Relaxed surfaces of RuPAs (P212121)

Miller indices refer to the conventional cell with roughly a = 5.3 Å, b = 6.0 Å, c = 5.8 Å. A slab's termination, or an adsorbate's site, needn't be the most stable one. Unless it was free, the lattice is the bulk crystal's, which may come from another functional.

A (102) slab (12 As, 12 P and 12 Ru atoms), relaxed in RPBE:
36
Lattice="6.1095 0 0 0 12.2229 0 0 0 20.5394" pbc="T T F"
As 5.291 4.451 7.297
As 3.857 7.534 7.33
P 3.915 1.287 7.368
P 5.273 10.485 7.448
Ru 5.969 2.164 7.786
Ru 3.064 5.284 7.757
Ru 0.005 8.338 7.758
Ru 3.179 11.323 7.777
As 2.256 2.944 7.897
P 0.818 6.086 7.988
As 0.813 12.124 7.977
P 2.239 9.141 8.061
P 5.26 2.836 9.835
P 3.883 5.9 9.786
As 5.324 9.087 9.905
As 3.846 12.129 9.94
Ru 3.11 3.651 10.22
Ru 6.047 6.708 10.205
Ru 0.055 0.676 10.319
Ru 2.992 9.841 10.335
As 0.791 4.42 10.6
As 2.269 7.462 10.635
P 2.205 1.49 10.704
P 0.828 10.649 10.753
P 5.293 7.409 12.478
As 5.31 1.382 12.642
As 3.868 4.425 12.562
P 3.873 10.463 12.551
Ru 2.915 2.162 12.754
Ru 0.124 5.227 12.763
Ru 3.059 8.212 12.782
Ru 0.009 11.265 12.782
P 2.218 6.064 13.091
P 0.86 3.039 13.171
As 0.802 9.015 13.209
As 2.236 12.099 13.242

A (102) slab with H added as an adsorbate (12 As, 1 H, 12 P and 12 Ru atoms), relaxed in RPBE with the first 20 atoms held:
37
Lattice="6.1095 0 0 0 12.2229 0 0 0 20.5394" pbc="T T F"
As 5.291 4.451 6.047
P 3.915 1.287 6.118
As 3.857 7.534 6.08
P 5.273 10.485 6.198
Ru 5.969 2.164 6.536
Ru 3.064 5.284 6.507
Ru 0.005 8.338 6.508
Ru 3.179 11.323 6.527
As 2.256 2.944 6.647
P 0.818 6.086 6.738
As 0.813 12.124 6.727
P 2.239 9.141 6.811
P 3.883 5.9 8.536
P 5.26 2.836 8.585
As 5.324 9.087 8.655
As 3.846 12.129 8.69
Ru 3.11 3.651 8.97
Ru 6.047 6.708 8.955
Ru 0.055 0.676 9.069
Ru 2.992 9.841 9.085
As 0.783 4.42 9.365
As 2.272 7.462 9.383
P 2.212 1.491 9.474
P 0.829 10.652 9.504
P 5.292 7.393 11.218
As 3.851 4.408 11.308
P 3.861 10.45 11.311
As 5.301 1.36 11.377
Ru 2.937 2.116 11.502
Ru 0.106 5.229 11.504
Ru 3.061 8.196 11.533
Ru 0.009 11.247 11.53
P 2.214 6.046 11.838
As 0.8 8.998 11.945
As 2.237 12.077 12.032
P 0.809 2.993 12.149
H 0.543 2.87 13.555

A (102) slab with H added as an adsorbate (12 As, 1 H, 12 P and 12 Ru atoms), relaxed in RPBE with the first 20 atoms held:
37
Lattice="6.1095 0 0 0 12.2229 0 0 0 20.5394" pbc="T T F"
As 5.291 4.451 6.047
P 3.915 1.287 6.118
As 3.857 7.534 6.08
P 5.273 10.485 6.198
Ru 5.969 2.164 6.536
Ru 3.064 5.284 6.507
Ru 0.005 8.338 6.508
Ru 3.179 11.323 6.527
As 2.256 2.944 6.647
P 0.818 6.086 6.738
As 0.813 12.124 6.727
P 2.239 9.141 6.811
P 3.883 5.9 8.536
P 5.26 2.836 8.585
As 5.324 9.087 8.655
As 3.846 12.129 8.69
Ru 3.11 3.651 8.97
Ru 6.047 6.708 8.955
Ru 0.055 0.676 9.069
Ru 2.992 9.841 9.085
As 0.789 4.419 9.349
As 2.269 7.464 9.387
P 2.208 1.497 9.464
P 0.822 10.651 9.51
P 5.293 7.401 11.237
As 3.855 4.421 11.289
P 3.871 10.448 11.278
As 5.326 1.381 11.38
Ru 2.921 2.164 11.502
Ru 0.114 5.218 11.512
Ru 3.052 8.204 11.535
Ru 6.081 11.238 11.518
P 2.205 6.055 11.837
P 0.855 3.031 11.918
As 0.79 9.009 11.978
As 2.274 12.046 12.199
H 2.633 11.868 13.687
